Relaxed structures: Fm-3m CaO(100) on I-42d CuGaTe2(110)

9 cells of CaO(100) on 2 of CuGaTe2(110), with [01-3] along [1-11]; the film is strained by +2.1% and −3.7% in the plane and +0.7% along its normal. The learned potential PET-MAD placed the film on the substrate, for up to three pairs of terminations. DFT then relaxed up to 6 Å on each side of the interface, with the rest of the substrate held and the rest of the film rigid, and the same atoms of each slab alone.

The interface (72 Ca, 22 Cu, 22 Ga, 72 O and 44 Te atoms), relaxed in r2SCAN+rVV10:
232
Lattice="7.338 0 0 2.4839 13.85 0 0 0 56" pbc="T T F"
Te 2.336 6.11 7.252
Te 7.247 13.035 7.252
Te 7.25 2.702 7.534
Te 4.823 9.627 7.534
Ga 6.858 0.208 8.196
Cu 2.103 3.822 8.226
Ga 4.431 7.133 8.196
Cu 7.014 10.747 8.226
Cu 1.431 6.836 9.546
Cu 6.342 13.761 9.546
Te 3.663 2.519 9.698
Ga 6.097 3.525 9.732
Te 8.574 9.444 9.698
Ga 3.67 10.45 9.732
Te 6.238 6.148 9.79
Te 3.81 13.073 9.79
Cu 7.338 0.014 11.841
Ga 2.457 3.441 11.845
Te 2.49 6.083 11.781
Cu 4.911 6.939 11.841
Ga 7.367 10.366 11.845
Te 7.401 13.008 11.781
Te 7.304 2.576 11.896
Te 4.877 9.501 11.896
Te 6.103 6.019 13.92
Te 3.676 12.944 13.92
Ga 3.669 0 13.969
Te 3.704 2.637 14.018
Cu 6.124 3.462 13.969
Ga 1.242 6.925 13.969
Te 8.615 9.562 14.018
Cu 3.697 10.387 13.969
Te 7.373 2.637 16.042
Te 4.946 9.562 16.042
Ga 0 0 16.091
Cu 2.455 3.462 16.091
Te 2.434 6.019 16.14
Ga 4.911 6.925 16.091
Cu 7.366 10.387 16.091
Te 7.345 12.944 16.14
Cu 3.669 0 18.213
Te 3.648 2.557 18.165
Ga 6.124 3.462 18.213
Cu 1.242 6.925 18.213
Te 8.559 9.482 18.165
Ga 3.697 10.387 18.213
Te 6.16 6.099 18.262
Te 3.733 13.024 18.262
Cu 0 0 20.336
Ga 2.455 3.462 20.336
Te 2.491 6.099 20.287
Cu 4.911 6.925 20.336
Ga 7.366 10.387 20.336
Te 7.402 13.024 20.287
Te 7.317 2.557 20.385
Te 4.89 9.482 20.385
Te 6.103 6.019 22.41
Te 3.676 12.944 22.41
Ga 3.669 0 22.458
Te 3.704 2.637 22.507
Cu 6.124 3.462 22.458
Ga 1.242 6.925 22.458
Te 8.615 9.562 22.507
Cu 3.697 10.387 22.458
Te 7.36 2.663 24.532
Te 4.949 9.557 24.503
Ga 0.019 0.037 24.555
Te 2.451 5.992 24.607
Ga 4.916 6.918 24.573
Cu 7.361 10.393 24.578
Te 7.377 12.957 24.614
Cu 2.476 3.417 24.666
Te 8.585 9.387 26.594
Ga 3.68 10.426 26.63
Cu 3.793 0.065 26.698
Ga 6.02 3.465 26.659
Te 6.181 6.104 26.73
Cu 1.299 6.798 26.715
Te 3.835 13.047 26.676
Te 3.557 2.594 26.869
Cu 7.031 0.214 28.207
Ga 7.094 10.736 28.187
Cu 4.537 7.136 28.313
Te 7.205 2.639 28.826
Te 2.347 6.131 28.915
Te 4.84 9.6 28.858
Te 7.33 13.135 28.907
Ga 2.386 3.505 29.237
O 2.705 3.026 31.006
Ca 3.541 0.502 31.809
Ca 4.928 3.758 31.83
Ca 0.451 2.142 31.898
Ca 1.824 5.41 31.929
Ca 3.228 8.34 31.913
Ca 4.604 11.374 31.925
Ca 8.978 12.911 31.92
O 5.642 1.422 32.02
O 7.057 4.496 32.036
Ca 6.209 6.825 31.954
O 5.417 9.082 32.049
Ca 7.59 9.869 31.997
O 2.425 10.643 32.02
O 3.808 13.753 31.987
O 4.066 5.989 32.054
O 8.38 7.604 32.084
O 6.773 12.152 32.076
O 3.47 0.701 34.293
Ca 5.66 1.405 34.307
O 0.541 2.194 34.282
O 4.823 3.695 34.283
Ca 7.022 4.492 34.323
O 1.884 5.201 34.326
Ca 4.048 6.028 34.331
O 3.234 8.33 34.344
Ca 2.433 10.643 34.344
O 4.601 11.419 34.342
O 8.961 12.962 34.335
Ca 3.805 13.714 34.309
Ca 2.685 2.949 34.444
O 6.226 6.786 34.356
Ca 8.393 7.584 34.367
Ca 5.404 9.103 34.353
O 7.589 9.878 34.364
Ca 6.783 12.178 34.35
Ca 3.488 0.641 36.743
O 5.664 1.41 36.743
Ca 0.503 2.18 36.743
O 2.679 2.949 36.743
Ca 4.855 3.719 36.743
O 7.032 4.488 36.743
Ca 1.87 5.258 36.743
O 4.046 6.027 36.743
Ca 6.223 6.796 36.743
O 8.399 7.566 36.743
Ca 3.237 8.335 36.743
O 5.414 9.105 36.743
Ca 7.59 9.874 36.743
O 2.428 10.644 36.743
Ca 4.605 11.413 36.743
O 6.781 12.183 36.743
Ca 8.957 12.952 36.743
O 3.796 13.721 36.743
O 3.488 0.641 39.157
Ca 5.664 1.41 39.157
O 0.503 2.18 39.157
Ca 2.679 2.949 39.157
O 4.855 3.719 39.157
Ca 7.032 4.488 39.157
O 1.87 5.258 39.157
Ca 4.046 6.027 39.157
O 6.223 6.796 39.157
Ca 8.399 7.566 39.157
O 3.237 8.335 39.157
Ca 5.414 9.105 39.157
O 7.59 9.874 39.157
Ca 2.428 10.644 39.157
O 4.605 11.413 39.157
Ca 6.781 12.183 39.157
O 8.957 12.952 39.157
Ca 3.796 13.721 39.157
Ca 3.488 0.641 41.572
O 5.664 1.41 41.572
Ca 0.503 2.18 41.572
O 2.679 2.949 41.572
Ca 4.855 3.719 41.572
O 7.032 4.488 41.572
Ca 1.87 5.258 41.572
O 4.046 6.027 41.572
Ca 6.223 6.796 41.572
O 8.399 7.566 41.572
Ca 3.237 8.335 41.572
O 5.414 9.105 41.572
Ca 7.59 9.874 41.572
O 2.428 10.644 41.572
Ca 4.605 11.413 41.572
O 6.781 12.183 41.572
Ca 8.957 12.952 41.572
O 3.796 13.721 41.572
O 3.488 0.641 43.986
Ca 5.664 1.41 43.986
O 0.503 2.18 43.986
Ca 2.679 2.949 43.986
O 4.855 3.719 43.986
Ca 7.032 4.488 43.986
O 1.87 5.258 43.986
Ca 4.046 6.027 43.986
O 6.223 6.796 43.986
Ca 8.399 7.566 43.986
O 3.237 8.335 43.986
Ca 5.414 9.105 43.986
O 7.59 9.874 43.986
Ca 2.428 10.644 43.986
O 4.605 11.413 43.986
Ca 6.781 12.183 43.986
O 8.957 12.952 43.986
Ca 3.796 13.721 43.986
Ca 3.49 0.644 46.389
O 5.665 1.411 46.379
Ca 0.504 2.183 46.389
O 2.68 2.95 46.379
Ca 4.857 3.722 46.389
O 7.032 4.489 46.379
Ca 1.872 5.261 46.389
O 4.047 6.027 46.379
Ca 6.224 6.8 46.389
O 8.4 7.566 46.379
Ca 3.239 8.338 46.389
O 5.414 9.105 46.379
Ca 7.592 9.877 46.389
O 2.429 10.644 46.379
Ca 4.606 11.416 46.389
O 6.782 12.183 46.379
Ca 8.959 12.955 46.389
O 3.796 13.722 46.379
O 3.489 0.639 48.738
O 0.504 2.178 48.738
O 4.856 3.717 48.738
O 1.871 5.256 48.738
O 6.224 6.795 48.738
O 3.239 8.334 48.738
O 7.591 9.873 48.738
O 4.606 11.411 48.738
O 8.958 12.95 48.738
Ca 5.665 1.411 48.775
Ca 2.68 2.95 48.775
Ca 7.032 4.489 48.775
Ca 4.047 6.028 48.775
Ca 8.4 7.567 48.775
Ca 5.414 9.106 48.775
Ca 2.429 10.644 48.775
Ca 6.781 12.183 48.775
Ca 3.796 13.722 48.775

The strained slab of Fm-3m CaO(100) alone (72 Ca and 72 O atoms), relaxed in r2SCAN+rVV10:
144
Lattice="7.338 0 0 2.4839 13.85 0 0 0 30.24" pbc="T T F"
Ca 3.486 0.645 6.723
O 5.663 1.413 6.746
Ca 0.501 2.183 6.723
O 2.678 2.952 6.746
Ca 4.854 3.722 6.723
O 7.03 4.491 6.746
Ca 1.868 5.261 6.723
O 4.045 6.03 6.746
Ca 6.221 6.8 6.723
O 8.397 7.569 6.746
Ca 3.236 8.339 6.723
O 5.412 9.108 6.746
Ca 7.588 9.878 6.723
O 2.427 10.647 6.746
Ca 4.603 11.417 6.723
O 6.779 12.186 6.746
Ca 8.955 12.956 6.723
O 3.794 13.724 6.746
O 3.486 0.644 9.087
Ca 5.663 1.414 9.098
O 0.501 2.183 9.087
Ca 2.677 2.953 9.098
O 4.854 3.722 9.087
Ca 7.03 4.492 9.098
O 1.868 5.261 9.087
Ca 4.045 6.03 9.098
O 6.221 6.8 9.087
Ca 8.397 7.569 9.098
O 3.236 8.339 9.087
Ca 5.412 9.108 9.098
O 7.588 9.878 9.087
Ca 2.426 10.647 9.098
O 4.603 11.417 9.087
Ca 6.779 12.186 9.098
O 8.956 12.956 9.087
Ca 3.794 13.725 9.098
Ca 3.486 0.644 11.496
O 5.663 1.414 11.496
Ca 0.501 2.183 11.496
O 2.677 2.953 11.496
Ca 4.854 3.722 11.496
O 7.03 4.492 11.496
Ca 1.868 5.261 11.496
O 4.045 6.03 11.496
Ca 6.221 6.8 11.496
O 8.397 7.569 11.496
Ca 3.236 8.339 11.496
O 5.412 9.108 11.496
Ca 7.588 9.878 11.496
O 2.427 10.647 11.496
Ca 4.603 11.417 11.496
O 6.779 12.186 11.496
Ca 8.956 12.956 11.496
O 3.794 13.725 11.496
O 3.486 0.644 13.91
Ca 5.663 1.414 13.91
O 0.501 2.183 13.91
Ca 2.677 2.953 13.91
O 4.854 3.722 13.91
Ca 7.03 4.492 13.91
O 1.868 5.261 13.91
Ca 4.045 6.03 13.91
O 6.221 6.8 13.91
Ca 8.397 7.569 13.91
O 3.236 8.339 13.91
Ca 5.412 9.108 13.91
O 7.588 9.878 13.91
Ca 2.427 10.647 13.91
O 4.603 11.417 13.91
Ca 6.779 12.186 13.91
O 8.956 12.956 13.91
Ca 3.794 13.725 13.91
Ca 3.486 0.644 16.325
O 5.663 1.414 16.325
Ca 0.501 2.183 16.325
O 2.677 2.953 16.325
Ca 4.854 3.722 16.325
O 7.03 4.492 16.325
Ca 1.868 5.261 16.325
O 4.045 6.03 16.325
Ca 6.221 6.8 16.325
O 8.397 7.569 16.325
Ca 3.236 8.339 16.325
O 5.412 9.108 16.325
Ca 7.588 9.878 16.325
O 2.427 10.647 16.325
Ca 4.603 11.417 16.325
O 6.779 12.186 16.325
Ca 8.956 12.956 16.325
O 3.794 13.725 16.325
O 3.486 0.644 18.739
Ca 5.663 1.414 18.739
O 0.501 2.183 18.739
Ca 2.677 2.953 18.739
O 4.854 3.722 18.739
Ca 7.03 4.492 18.739
O 1.868 5.261 18.739
Ca 4.045 6.03 18.739
O 6.221 6.8 18.739
Ca 8.397 7.569 18.739
O 3.236 8.339 18.739
Ca 5.412 9.108 18.739
O 7.588 9.878 18.739
Ca 2.427 10.647 18.739
O 4.603 11.417 18.739
Ca 6.779 12.186 18.739
O 8.956 12.956 18.739
Ca 3.794 13.725 18.739
Ca 3.488 0.647 21.142
O 5.663 1.414 21.132
Ca 0.503 2.186 21.142
O 2.678 2.953 21.132
Ca 4.855 3.725 21.142
O 7.031 4.492 21.132
Ca 1.87 5.264 21.142
O 4.045 6.031 21.132
Ca 6.223 6.803 21.142
O 8.398 7.57 21.132
Ca 3.237 8.342 21.142
O 5.412 9.109 21.132
Ca 7.59 9.881 21.142
O 2.427 10.648 21.132
Ca 4.605 11.42 21.142
O 6.78 12.186 21.132
Ca 8.957 12.959 21.142
O 3.795 13.725 21.132
O 3.487 0.643 23.491
Ca 5.663 1.415 23.528
O 0.502 2.182 23.491
Ca 2.678 2.953 23.528
O 4.855 3.72 23.491
Ca 7.03 4.492 23.528
O 1.869 5.259 23.491
Ca 4.045 6.031 23.528
O 6.222 6.798 23.491
Ca 8.398 7.57 23.528
O 3.237 8.337 23.491
Ca 5.412 9.109 23.528
O 7.589 9.876 23.491
Ca 2.427 10.648 23.528
O 4.604 11.415 23.491
Ca 6.78 12.187 23.528
O 8.957 12.954 23.491
Ca 3.794 13.726 23.528
